Relaxed surfaces of Sc3As5O12 (I-43m)

Miller indices refer to the conventional cell with roughly a = 10.1 Å. A slab's termination, or an adsorbate's site, needn't be the most stable one. Unless it was free, the lattice is the bulk crystal's, which may come from another functional.

A (211) slab (30 As, 72 O and 18 Sc atoms), relaxed in r2SCAN with the first 40 atoms held:
120
Lattice="8.7716 0 0 0 14.3239 0 0 0 26.3581" pbc="T T F"
Sc 4.386 5.371 11.585
Sc 4.386 8.952 11.585
As 4.145 2.086 11.755
O 2.38 2.181 11.811
O 2.343 4.981 11.836
O 2.343 9.343 11.836
O 2.38 12.142 11.811
As 4.145 12.238 11.755
O 6.787 5.107 11.879
O 6.787 9.216 11.879
O 0.738 0 12.172
O 5.304 7.162 12.167
As 7.069 7.162 12.278
As 7.279 3.506 12.575
O 4.629 3.559 12.606
O 4.629 10.765 12.606
As 7.279 10.818 12.575
O 0.307 3.704 12.69
O 0.307 10.62 12.69
As 7.551 0 12.959
As 1.703 5.076 13.482
As 1.703 9.247 13.482
O 3.863 1.404 13.734
Sc 1.462 1.79 13.652
Sc 1.462 12.533 13.652
O 3.863 12.92 13.734
O 8.191 1.377 13.865
O 3.662 5.758 13.876
O 3.662 8.566 13.876
O 8.191 12.947 13.865
O 2.343 3.603 14.222
O 2.343 10.721 14.222
O 6.787 3.704 14.31
O 6.787 10.62 14.31
O 6.155 0 14.544
O 1.705 0 14.712
Sc 4.386 3.581 14.686
As 4.478 7.162 14.686
Sc 4.386 10.743 14.686
As 4.355 0 14.773
O 2.024 0 6.939
As 3.814 0 7.182
O 8.305 5.18 7.645
O 8.305 9.144 7.645
O 8.095 1.83 7.752
As 1.199 5.338 7.833
As 1.199 8.986 7.833
O 8.095 12.493 7.752
Sc 1.246 1.742 7.871
Sc 1.246 12.582 7.871
O 6.56 7.162 8.193
O 3.656 1.458 8.257
O 1.687 3.643 8.305
O 1.687 10.681 8.305
O 3.656 12.866 8.257
As 4.288 3.318 8.457
As 4.288 11.005 8.457
O 6.026 3.203 8.7
As 4.864 7.162 8.652
O 6.026 11.121 8.7
As 7.337 2.069 9.311
As 7.337 12.254 9.311
Sc 7.239 5.446 9.384
Sc 7.239 8.878 9.384
O 1.069 5.736 9.672
O 5.176 5.679 9.668
O 1.069 8.588 9.672
O 5.176 8.645 9.668
O 1.044 1.346 9.788
O 1.044 12.978 9.788
O 8.184 3.516 9.957
O 8.184 10.808 9.957
O 3.732 3.402 10.131
O 3.732 10.922 10.131
Sc 1.421 3.572 10.543
Sc 1.421 10.751 10.543
O 3.242 7.162 10.649
O 7.556 7.162 10.568
As 1.803 0 10.714
As 1.523 7.162 10.809
Sc 7.233 1.888 15.597
Sc 7.233 12.436 15.597
O 0.893 2.011 15.991
O 5.286 4.997 16.02
As 7.018 5.234 16.033
As 7.018 9.09 16.033
O 5.286 9.327 16.02
O 0.893 12.313 15.991
O 5.223 2.2 16.1
O 5.223 12.124 16.1
O 3.622 7.162 16.235
As 1.267 0 16.401
O 8.142 0 16.506
O 7.512 3.617 16.635
O 7.512 10.707 16.635
As 1.27 3.607 16.901
As 1.27 10.717 16.901
O 3.146 3.424 16.959
O 3.146 10.9 16.959
As 4.404 2.308 17.725
Sc 4.143 5.603 17.725
Sc 4.143 8.721 17.725
As 4.404 12.015 17.725
As 1.272 7.162 17.777
O 7.143 5.652 17.964
O 7.143 8.672 17.964
O 6.916 1.432 18.345
O 2.263 5.793 18.263
O 2.263 8.531 18.263
O 6.916 12.892 18.345
As 7.913 0 18.449
O 0.605 3.157 18.458
O 5.236 3.658 18.498
O 5.236 10.666 18.498
O 0.605 11.167 18.458
Sc 7.38 3.476 18.57
O 4.929 7.162 18.574
Sc 7.38 10.848 18.57
As 7.173 7.162 19.074
O 0.174 7.162 19.236

A (210) slab (50 As, 120 O and 30 Sc atoms), relaxed in r2SCAN with the first 88 atoms held:
200
Lattice="10.1286 0 0 0 22.6481 0 0 0 28.1684" pbc="T T F"
O 1.453 7.366 11.659
Sc 2.532 0 11.819
Sc 7.596 0 11.819
Sc 5.064 5.662 11.819
As 2.115 11.324 11.819
As 8.014 11.324 11.819
Sc 5.064 16.986 11.819
O 1.453 15.282 11.98
O 6.691 3.88 12.135
O 6.517 15.049 12.057
As 0 16.799 12.193
O 0.974 21.313 12.241
O 1.005 10.017 12.255
O 6.038 21.327 12.283
O 8.676 20.544 12.391
O 8.502 9.375 12.469
O 3.612 20.621 12.625
O 9.155 15.432 12.749
As 0 1.892 12.765
O 4.059 4.094 12.778
O 4.09 15.39 12.763
As 2.585 7.998 12.928
As 2.479 19.227 12.88
Sc 5.064 2.265 12.952
As 7.65 7.855 12.976
Sc 0 13.589 12.952
As 7.543 19.275 13.023
O 9.155 0.464 13.14
O 9.123 11.76 13.126
As 5.064 13.962 13.138
O 4.09 0.422 13.154
O 8.676 17.88 13.279
O 3.438 6.479 13.434
O 3.612 17.958 13.512
O 6.07 5.836 13.649
O 0.974 17.174 13.621
O 6.038 17.188 13.663
As 5.064 21.702 13.711
O 1.453 0.805 13.846
O 1.627 11.974 13.768
O 6.517 0.572 13.924
As 2.949 4.53 14.084
As 7.179 4.53 14.084
Sc 0 10.192 14.084
Sc 2.532 15.854 14.084
Sc 7.596 15.854 14.084
Sc 0 21.516 14.084
O 6.517 8.487 14.244
O 1.453 8.254 14.322
O 1.627 19.734 14.4
O 6.07 3.223 14.52
As 5.064 10.005 14.457
O 0.974 14.533 14.548
O 6.038 14.519 14.506
O 3.438 2.581 14.734
O 3.612 13.749 14.656
O 8.676 13.827 14.889
O 4.09 8.638 15.014
O 9.155 8.596 15.028
As 5.064 17.745 15.03
O 9.123 19.948 15.042
As 7.543 12.433 15.145
As 2.585 1.061 15.24
As 7.65 1.204 15.193
Sc 5.064 6.794 15.217
Sc 0 18.119 15.217
As 2.479 12.48 15.288
O 4.059 4.965 15.391
As 0 7.168 15.403
O 4.09 16.317 15.405
O 9.155 16.275 15.419
O 3.612 11.086 15.544
O 8.502 22.332 15.699
O 8.676 11.164 15.777
O 0.974 10.394 15.927
O 6.038 10.38 15.885
O 1.005 21.69 15.913
O 6.691 5.179 16.033
As 0 14.908 15.976
O 6.517 16.659 16.111
O 1.453 16.426 16.189
Sc 5.064 3.397 16.349
Sc 2.532 9.059 16.349
Sc 7.596 9.059 16.349
Sc 5.064 14.721 16.349
As 2.115 20.383 16.349
As 8.014 20.383 16.349
O 1.453 1.693 16.509
As 9.59 7.203 7.506
O 8.48 5.928 8.132
O 0.859 6.252 8.09
O 3.808 6.125 8.191
As 2.481 9.951 8.521
O 9.159 2.693 8.567
As 4.824 4.822 8.631
O 2.308 19.321 8.643
As 2.438 21.149 8.645
O 9.117 8.377 8.8
Sc 9.932 4.479 8.879
O 6.142 8.328 9.217
O 5.905 19.393 9.168
O 1.497 2.852 9.253
O 0.922 21.862 9.278
O 1.689 8.601 9.353
O 3.959 9.923 9.42
Sc 2.411 6.659 9.512
O 1.554 11.164 9.527
O 0.672 14.408 9.451
O 2.316 16.557 9.477
Sc 10.018 1.348 9.584
Sc 7.488 6.94 9.697
Sc 0.097 12.514 9.738
As 6.974 18.177 9.674
O 5.518 22.136 9.722
As 5.216 1.173 9.777
O 5.968 5.491 9.851
O 3.729 4.369 10.117
O 6.027 16.735 10.051
As 2.175 18.251 10.092
As 2.139 14.937 10.242
O 3.129 21.254 10.264
O 1.104 5.242 10.446
O 9.053 10.949 10.449
O 8.931 22.192 10.399
As 5.069 8.811 10.478
Sc 10.093 8.944 10.509
As 7.551 3.377 10.617
O 8.747 4.673 10.593
O 3.562 1.536 10.702
As 2.444 3.193 10.665
O 4.042 7.3 10.747
Sc 4.97 20.395 10.666
O 3.829 18.378 10.783
As 10.044 20.861 10.764
As 7.869 15.04 10.943
O 9.251 7.134 10.958
O 8.533 13.442 11.06
O 6.068 1.379 11.343
O 8.69 2.059 11.258
O 0.96 1.265 11.406
O 1.031 12.681 11.466
O 6.641 18.711 11.546
O 6.585 7.41 11.644
As 0.137 5.932 11.761
As 0.137 3.128 16.407
O 6.585 1.649 16.525
O 6.641 12.996 16.622
O 1.031 19.027 16.702
O 6.068 7.681 16.825
O 0.96 7.795 16.762
O 8.69 7.001 16.91
O 8.533 18.265 17.109
O 9.251 1.926 17.21
As 7.869 16.668 17.225
O 4.042 1.759 17.421
As 10.044 10.847 17.404
O 3.829 13.329 17.386
As 2.444 5.866 17.503
O 3.562 7.524 17.466
Sc 4.97 11.312 17.502
O 8.747 4.386 17.575
As 7.551 5.683 17.551
Sc 10.093 0.115 17.659
As 5.069 0.248 17.69
O 1.104 3.817 17.723
O 9.053 20.758 17.719
O 8.931 9.515 17.769
O 3.129 10.453 17.905
As 2.139 16.771 17.927
O 3.729 4.69 18.051
As 2.175 13.457 18.076
O 6.027 14.972 18.117
O 5.968 3.569 18.317
As 5.216 7.886 18.392
O 5.518 9.571 18.446
Sc 0.097 19.193 18.431
Sc 7.488 2.12 18.472
As 6.974 13.53 18.495
Sc 10.018 7.712 18.584
O 1.554 20.544 18.642
Sc 2.411 2.4 18.657
O 2.316 15.15 18.691
O 0.672 17.3 18.718
O 3.959 21.785 18.749
O 1.689 0.458 18.815
O 1.497 6.207 18.915
O 0.922 9.845 18.891
O 6.142 0.731 18.951
O 5.905 12.315 19
Sc 9.932 4.58 19.289
O 9.117 0.682 19.368
As 4.824 4.237 19.537
As 2.438 10.558 19.523
O 2.308 12.386 19.526
O 9.159 6.366 19.602
As 2.481 21.756 19.647
O 3.808 2.934 19.978
O 8.48 3.131 20.036
O 0.859 2.807 20.078
As 9.59 1.856 20.662

A (100) slab (30 As, 72 O and 18 Sc atoms), relaxed in r2SCAN with the first 52 atoms held:
120
Lattice="10.1286 0 0 0 10.1286 0 0 0 30.1994" pbc="T T F"
O 6.517 3.612 11.662
O 3.612 6.517 11.662
As 5.064 5.064 12.15
As 7.65 2.479 12.514
As 2.479 7.65 12.514
Sc 5.064 0 12.568
As 2.585 2.585 12.621
Sc 0 5.064 12.568
As 7.543 7.543 12.621
As 0 0 12.985
O 1.453 1.453 13.473
O 8.676 8.676 13.473
O 6.517 1.627 13.647
O 8.502 3.612 13.647
O 1.627 6.517 13.647
O 3.612 8.502 13.647
O 4.09 1.005 14.126
O 9.155 0.974 14.094
O 1.005 4.09 14.126
O 9.123 6.038 14.126
O 6.038 9.123 14.126
O 0.974 9.155 14.094
Sc 2.532 0 15.1
Sc 7.596 0 15.1
As 5.064 2.115 15.1
Sc 0 2.532 15.1
As 2.115 5.064 15.1
As 8.014 5.064 15.1
Sc 0 7.596 15.1
As 5.064 8.014 15.1
O 0.974 0.974 16.105
O 6.038 1.005 16.074
O 9.123 4.09 16.074
O 1.005 6.038 16.074
O 4.09 9.123 16.074
O 9.155 9.155 16.105
O 3.612 1.627 16.552
O 1.627 3.612 16.552
O 8.502 6.517 16.552
O 6.517 8.502 16.552
O 8.676 1.453 16.726
O 1.453 8.676 16.726
As 0 0 17.215
Sc 5.064 0 17.632
As 7.543 2.585 17.579
Sc 0 5.064 17.632
As 2.585 7.543 17.579
As 2.479 2.479 17.685
As 7.65 7.65 17.685
As 5.064 5.064 18.049
O 3.612 3.612 18.537
O 6.517 6.517 18.537
As 7.626 2.732 7.58
As 2.502 7.396 7.58
As 5.064 5.064 7.7
O 6.405 1.464 7.841
O 3.723 8.664 7.841
Sc 5.064 0 7.912
O 4.192 3.847 8.556
O 5.936 6.281 8.556
O 8.868 2.157 8.661
O 1.261 7.971 8.661
O 6.818 3.834 8.775
O 3.311 6.295 8.775
O 1.063 3.671 8.978
O 9.065 6.457 8.978
O 3.961 1.128 9.092
O 6.168 9.001 9.092
Sc 5.321 2.733 9.913
As 10.095 2.726 9.949
As 0.033 7.403 9.949
Sc 4.808 7.396 9.913
Sc 2.365 4.747 10.006
Sc 7.763 5.382 10.006
As 2.876 0.235 10.19
As 7.252 9.894 10.19
O 6.113 0.97 10.843
O 9.149 4.048 10.777
O 0.979 6.08 10.777
O 4.015 9.159 10.843
O 4.143 4.061 11.023
O 5.986 6.068 11.023
O 3.395 1.338 11.557
O 1.519 3.538 11.596
O 8.61 6.59 11.596
O 6.733 8.791 11.557
O 6.733 1.338 18.642
O 8.61 3.538 18.603
O 1.519 6.59 18.603
O 3.395 8.791 18.642
O 5.986 4.061 19.176
O 4.143 6.068 19.176
O 4.015 0.97 19.357
O 0.979 4.048 19.422
O 9.149 6.08 19.422
O 6.113 9.159 19.357
As 7.252 0.235 20.009
As 2.876 9.894 20.009
Sc 7.763 4.747 20.194
Sc 2.365 5.382 20.194
As 0.033 2.726 20.25
Sc 4.808 2.733 20.286
Sc 5.321 7.396 20.286
As 10.095 7.403 20.25
O 6.168 1.128 21.108
O 3.961 9.001 21.108
O 9.065 3.671 21.222
O 1.063 6.457 21.222
O 3.311 3.834 21.425
O 6.818 6.295 21.425
O 1.261 2.157 21.538
O 8.868 7.971 21.538
O 5.936 3.847 21.643
O 4.192 6.281 21.643
Sc 5.064 0 22.287
O 3.723 1.464 22.359
O 6.405 8.664 22.359
As 5.064 5.064 22.5
As 2.502 2.732 22.62
As 7.626 7.396 22.62

A (321) slab (40 As, 96 O and 24 Sc atoms), relaxed in r2SCAN with the first 58 atoms held:
160
Lattice="8.7716 0 0 -2.9239 21.8802 0 0 0 25.7279" pbc="T T F"
O 6.155 9.485 10.927
O 0.939 4.272 10.987
O 3.863 1.904 11.118
O 8.191 2.02 11.05
O 5.267 4.273 11.121
O 2.38 12.979 11.067
As 4.145 12.958 11.176
O 3.863 15.051 11.173
O -0.58 15.184 11.154
Sc 1.462 1.954 11.51
O 0.939 7.028 11.517
Sc 7.31 7.424 11.51
O 5.267 6.978 11.641
As 1.221 18.042 11.622
O -0.544 17.937 11.658
O 3.231 5.497 12.048
As -1.221 10.683 11.964
O 7.553 5.465 12.212
O 6.155 16.276 12.234
O 1.705 16.434 12.179
As 4.355 16.492 12.159
As 1.431 5.454 12.273
As 4.145 0.258 12.41
O -0.58 9.096 12.412
O -2.186 20.011 12.425
O 2.38 0.341 12.483
O 3.863 9.178 12.518
O 0.738 11.278 12.48
As -1.221 14.778 12.752
Sc 4.386 3.516 12.864
Sc 1.462 8.986 12.864
O 2.343 3.085 13.037
O 0.738 14.034 13.01
O 6.787 3.202 13.103
As 4.627 19.862 13.198
O 4.629 1.543 13.524
As 7.279 1.497 13.484
Sc 4.386 7.033 13.541
As 1.554 12.503 13.541
Sc -1.462 17.973 13.541
O 0.307 1.67 13.634
O 0.939 18.338 13.694
O 5.304 5.165 13.774
O 3.863 15.97 13.825
O -0.58 16.085 13.757
O 5.267 18.338 13.828
As 7.069 5.144 13.883
O 6.787 7.237 13.88
O 2.343 7.369 13.861
Sc 1.462 16.019 14.217
O 0.939 21.094 14.224
Sc -1.462 21.489 14.217
As 4.145 10.227 14.329
O 5.267 21.044 14.348
O 2.38 10.123 14.365
As 1.703 2.868 14.671
O 3.231 19.563 14.755
As 7.279 8.678 14.866
O 5.617 18.626 7.137
O -0.809 21.119 7.317
O 4.05 16.43 7.392
As 0.969 21.062 7.598
O 6.778 7.987 7.69
As 1.462 13.601 7.881
Sc -1.505 19.187 7.932
As 4.323 17.986 8.111
O 2.42 12.162 8.218
As 1.074 17.573 8.238
O 5.167 9.894 8.302
O 6.61 12.119 8.289
As 7.694 6.763 8.401
Sc 4.47 11.597 8.39
O -0.681 17.351 8.352
O 8.108 0.769 8.493
O 0.782 9.951 8.462
O 0.736 19.485 8.466
Sc 1.257 0.695 8.569
Sc 7.047 9.799 8.776
O 3.75 0.392 8.932
O -0.517 3.893 8.906
O 2.312 14.79 8.88
O 6.592 14.908 8.994
Sc 4.458 15.285 8.979
As 1.139 4.178 9.11
O 1.739 2.48 9.34
As 1.28 8.512 9.322
O 0.268 13.29 9.277
As 4.365 2.145 9.44
O 4.612 13.31 9.52
As -1.687 13.248 9.561
O 5.206 17.126 9.557
O 6.103 2.005 9.665
O -0.513 8.093 9.692
O -2.089 19.45 9.747
O 6.756 6.03 9.766
O 1.375 17.099 9.877
Sc 1.34 11.341 10.041
As 7.37 0.73 10.079
Sc -1.653 16.658 10.154
O -0.658 10.919 10.329
O 1.087 0.066 10.416
O 3.939 11.063 10.412
As 4.539 5.802 10.567
Sc 7.295 3.996 10.735
As 4.358 9.304 10.765
O 1.719 9.446 10.773
Sc 1.488 14.823 10.85
As -1.175 20.325 10.974
As 4.18 14.345 14.709
O 0.291 8.392 14.838
O 4.654 8.631 14.816
O -1.153 19.527 14.917
As 1.478 19.532 14.881
O 3.762 3.358 15.096
O 0.825 12.199 15.13
O 2.484 14.342 15.124
O 6.747 1.369 15.243
O 2.321 1.276 15.346
As 1.568 7.059 15.482
Sc 4.518 1.473 15.595
O -2.102 17.28 15.669
Sc 4.497 17.494 15.719
O 3.747 6.32 15.822
O 2.353 17.065 15.831
O 4.776 15.383 15.959
Sc 1.607 10.359 16.234
O 0.247 15.253 16.332
Sc 4.661 21.128 16.354
O -1.979 21.414 16.441
O 6.69 8.104 16.505
O 3.901 10.351 16.534
As -1.392 14.605 16.465
As -1.699 18.763 16.495
As 3.915 4.652 16.644
O 2.186 8.316 16.583
As -1.497 11.497 16.62
O 5.342 19.235 16.624
Sc 1.358 13.563 16.744
Sc 4.252 8.171 16.764
O -0.239 10.328 16.851
As 7.093 2.345 16.962
O 3.487 0.016 17.091
O 2.376 4.296 17.137
As 1.804 0.801 17.166
O 5.399 2.105 17.239
O -0.67 12.996 17.327
O 2.887 20.799 17.309
O 4.58 12.996 17.369
As 1.312 20.289 17.499
O 7.842 0.925 17.568
O 2.165 11.868 17.551
As 2.244 16.69 17.635
O 4.004 17.005 17.8
O 2.511 14.94 17.88
Sc 4.691 14.962 17.89
O 6.673 15.203 17.932
O 6.358 10.682 17.964
As 3.901 11.506 17.982
As 6.784 8.904 18.245
O 5.146 8.394 18.511

A (310) slab (40 As, 96 O and 24 Sc atoms), relaxed in r2SCAN with the first 67 atoms held:
160
Lattice="10.1286 0 0 -5.0643 16.0146 0 0 0 28.7326" pbc="T T F"
As 5.064 0.933 11.674
O 6.517 2.465 11.67
O 3.612 13.103 11.787
O 6.07 5.174 11.885
O -1.453 13.213 12.007
Sc 0 0.801 12.07
Sc 5.064 8.808 12.07
O 3.438 4.568 12.188
As 0 9.204 12.202
O 6.038 12.452 12.225
O 0.974 12.472 12.264
O 4.059 7.022 12.501
O -3.438 15.096 12.634
As 7.65 3.27 12.837
As 2.585 3.136 12.904
Sc -2.532 11.21 12.87
Sc 2.532 11.21 12.87
O 6.691 7.325 13.106
O 4.059 15.399 13.24
O 0.974 9.949 13.476
O 6.038 9.968 13.516
As 0 13.217 13.539
O 8.502 1.838 13.553
Sc 5.064 5.605 13.671
O -1.453 9.208 13.734
Sc 5.064 13.612 13.671
O 1.005 1.232 13.856
O 3.612 9.318 13.954
O 1.453 3.941 14.071
As 0 5.473 14.067
O 4.09 11.816 14.132
O -0.974 11.856 14.112
O 6.517 3.721 14.181
As 2.479 7.974 14.404
As 2.115 0 14.472
As 8.014 0 14.472
As 7.543 8.041 14.539
O -0.974 4.198 14.812
O 4.09 4.159 14.831
O 1.453 12.294 14.763
As 5.064 10.541 14.877
O -3.612 12.074 14.873
O -1.453 6.697 14.99
O -4.059 14.783 15.088
O 3.612 6.807 15.209
Sc 0 2.402 15.273
Sc 0 10.41 15.273
As 5.064 2.798 15.405
O 0.974 6.046 15.428
O 3.438 14.177 15.391
O 6.038 6.066 15.467
O 9.123 0.616 15.704
O 1.627 8.69 15.837
As -2.479 12.879 16.04
Sc 2.532 4.804 16.073
Sc 7.596 4.804 16.073
As 2.585 12.744 16.107
O 1.627 0.919 16.309
O -1.005 8.993 16.443
O 6.038 3.543 16.679
O 0.974 3.563 16.719
As 5.064 6.811 16.742
O -1.627 11.446 16.756
O 3.612 2.802 16.937
Sc 0 7.207 16.874
Sc 5.064 15.214 16.874
O 1.005 10.841 17.059
As 4.357 2.169 7.432
O 0.841 14.449 7.592
As -1.281 12.445 7.893
O 5.767 1.318 8.088
As 7.62 4.723 8.121
As 1.771 13.151 8.136
O 3.256 0.869 8.16
O 8.788 0.842 8.366
O 6.549 6.089 8.439
O 0.407 11.82 8.401
O 6.036 9.231 8.52
O 3.899 3.358 8.667
Sc -0.309 15.649 8.866
Sc 5.255 7.374 9.046
O -2.174 11.337 8.975
As 4.741 15.662 9.032
O 0.934 3.353 9.113
O 6.729 3.583 9.189
O -1.168 13.631 9.175
O -1.266 5.016 9.346
As -2.7 9.625 9.457
Sc 7.434 1.683 9.607
Sc 2.283 2.032 9.683
As 2.99 10.029 9.901
O 4.119 5.832 10.002
O 1.655 13.452 9.958
O 0.87 0.477 10.073
O 3.668 8.457 10.201
Sc 5.069 3.919 10.312
O 6.063 0.263 10.364
As -0.116 3.934 10.37
Sc -0.116 12.22 10.571
O 3.664 15.526 10.599
O 9.064 2.409 10.711
O 6.257 7.649 10.75
O 4.142 2.166 10.833
As 5.298 11.904 10.768
O -1.426 15.699 10.802
O 1.609 10.215 10.944
O 6.517 10.368 10.916
As -2.615 14.446 11.177
As 2.995 6.179 11.306
O 4.068 10.637 11.396
As 2.503 14.398 11.404
O 1.513 2.576 11.619
As 7.265 6.418 11.571
O -0.933 10.556 11.554
As 0.045 14.791 17.043
O 8.569 2.983 17.069
O 1.404 13.49 17.155
O 4.149 5.453 17.284
O -3.531 13.539 17.252
As 2.182 9.618 17.447
As 7.364 1.718 17.494
O -0.976 5.412 17.543
As -2.049 9.878 17.692
As 2.481 1.58 17.811
O 6.746 6.001 17.899
O 3.541 0.191 18.013
O 1.509 5.66 17.963
O 1.154 8.37 18.135
O -0.884 13.69 18.08
As 0.36 4.227 18.202
O 4.072 13.717 18.163
O 8.621 0.487 18.321
O 0.981 15.629 18.254
Sc 4.757 3.704 18.624
As 5.107 12.253 18.603
O -1.254 7.556 18.839
O -4.175 15.709 18.76
O 6.492 2.279 18.936
As 8.071 6.018 19.02
O -0.963 10.227 18.994
Sc 0.16 12.065 18.97
Sc -2.646 14.321 19.147
As 2.772 6.484 19.396
Sc 2.525 14.673 19.383
Sc 4.884 0.642 19.643
O 3.933 2.33 19.616
O 4.033 11.213 19.721
As 9.822 0.606 19.773
O 1.932 12.759 19.798
O -3.929 12.923 19.772
O 3.475 5.025 19.888
Sc 0.349 8.604 19.906
O 1.483 10.284 20.003
O 1.407 7 20.436
O -0.698 12.85 20.552
O -1.582 15.332 20.606
O 3.933 15.381 20.613
As 2.647 11.448 20.761
O 0.962 15.204 20.795
As -0.411 14.305 21.535

A (310) slab (40 As, 96 O and 24 Sc atoms), relaxed in r2SCAN with the first 81 atoms held:
160
Lattice="10.1286 0 0 -5.0643 16.0146 0 0 0 29.7518" pbc="T T F"
O 1.005 1.971 11.674
O 3.612 10.01 11.795
Sc 0 5.605 11.859
Sc 0 13.612 11.859
O 8.502 1.365 11.977
As 5.064 6.001 11.991
O 0.974 9.249 12.014
O 6.038 9.269 12.053
O -1.005 3.819 12.29
O 1.627 11.893 12.423
As 2.585 0.067 12.626
Sc -2.532 8.007 12.659
Sc 2.532 8.007 12.659
As 2.585 15.947 12.693
O 1.627 4.122 12.895
O -1.005 12.196 13.029
O 6.038 6.746 13.265
O 0.974 6.765 13.305
As 5.064 10.014 13.328
O -1.627 14.649 13.342
Sc 0 2.402 13.46
O 3.612 6.005 13.523
Sc 0 10.41 13.46
O 1.005 14.044 13.645
O -1.453 6.115 13.743
O 6.517 0.738 13.86
As 5.064 2.27 13.856
O -0.974 8.613 13.921
O 4.09 8.653 13.901
O 1.453 0.518 13.97
As 7.543 4.771 14.193
As 2.479 4.838 14.328
As -2.115 12.812 14.261
As 2.115 12.812 14.261
O 4.09 0.995 14.601
O 9.155 0.956 14.62
O 6.517 9.091 14.552
As 0 7.339 14.666
O 1.453 8.871 14.662
O 3.612 3.494 14.778
O 1.005 11.58 14.877
O 8.676 3.604 14.998
Sc 5.064 7.207 15.061
Sc 0 15.214 15.061
O 6.038 2.843 15.216
O -1.627 10.974 15.18
As 5.064 15.61 15.193
O 0.974 2.863 15.256
O -1.005 13.428 15.493
O 6.691 5.487 15.626
As 2.585 9.676 15.829
Sc 2.532 1.601 15.862
Sc 7.596 1.601 15.862
As -2.479 9.541 15.896
O 1.627 13.731 16.098
O 4.059 5.79 16.232
O 0.974 0.34 16.468
O 6.038 0.36 16.508
As 0 3.608 16.531
O 3.438 8.243 16.545
Sc 5.064 4.004 16.663
Sc 0 12.011 16.663
O 3.612 15.614 16.726
O 6.07 7.638 16.848
O -1.453 15.724 16.946
O 4.09 2.207 17.124
O 9.155 2.247 17.104
O 6.517 10.346 17.063
As 5.064 11.879 17.059
O 1.453 10.127 17.173
As -2.585 14.379 17.396
As 2.949 6.406 17.464
As 7.179 6.406 17.464
As 2.479 14.447 17.531
O 1.453 2.685 17.755
O -0.974 10.565 17.823
O 4.09 10.604 17.803
As 5.064 0.933 17.869
O 6.517 2.465 17.865
O 3.612 13.103 17.981
O 6.07 5.174 18.08
As 4.56 14.429 7.292
As 2.501 1.22 7.887
O -4.159 13.521 7.921
O 3.42 13.325 8.139
O -1.144 13.394 8.102
O 4.149 15.781 8.429
O 1.321 2.478 8.452
O 3.864 1.546 8.931
O 1.061 15.893 8.897
Sc 0.019 3.806 8.968
O 4.105 10.188 9.017
As -0.265 12.2 8.963
O -3.285 16 8.953
Sc 4.882 12.008 9.08
Sc -2.552 14.095 9.336
Sc 2.42 14.565 9.545
As -2.089 6.83 9.642
O -1.366 5.216 9.73
O 9.032 2.44 9.805
O 6.54 10.547 9.849
Sc 0.104 0.534 9.995
O 0.911 13.14 9.959
As 5.026 0.541 10.062
Sc 4.988 9.099 10.284
O -1.474 12.32 10.421
O -4.088 13.174 10.433
O 1.126 4.387 10.475
O -1.04 15.087 10.512
O 6.583 6.926 10.581
As 0.383 8.474 10.561
O 3.628 12.477 10.72
O 1.386 7.076 10.812
O 4.104 15.007 10.826
As 2.456 11.197 10.968
As 7.997 2.916 11.171
O -1.115 7.3 11.189
As 2.175 3.223 11.316
O 4.123 7.323 11.347
As -2.702 11.13 11.29
O 1.509 15.357 11.442
O -3.728 15.322 11.606
O -1.57 9.825 11.699
As 5.131 13.88 11.743
Sc 5.139 8.949 18.228
O -1.537 13.226 18.161
Sc 0.017 0.733 18.293
As 0.007 9.063 18.33
O 6.026 12.524 18.363
O 3.451 4.457 18.506
O 0.892 12.478 18.484
As 2.799 2.867 18.849
O 3.988 7.024 18.754
O -3.469 15.163 18.827
Sc 2.31 11.071 19.105
Sc -2.496 11.384 19.105
O -1.318 8.164 19.446
As 7.234 3.144 19.466
O 3.933 15.525 19.543
O 6.571 9.522 19.576
O 0.999 9.672 19.615
Sc 5.119 5.541 19.754
O 6.505 6.938 19.872
As -0.015 13.167 19.889
O 1.03 1.355 19.968
Sc 5.234 13.733 19.971
As 2.286 15.906 20.148
O 5.756 3.695 20.242
O 7.644 1.659 20.404
O 3.824 10.558 20.41
O -1.061 11.898 20.386
As 2.075 0.046 20.524
As 7.479 8.308 20.539
O 6.162 12.018 20.763
O 1.601 12.605 20.828
O -3.976 14.936 21.318
As 4.848 11.238 21.62
O 4.019 12.999 21.553
O 2.438 15.158 21.776
As 2.394 13.407 22.198
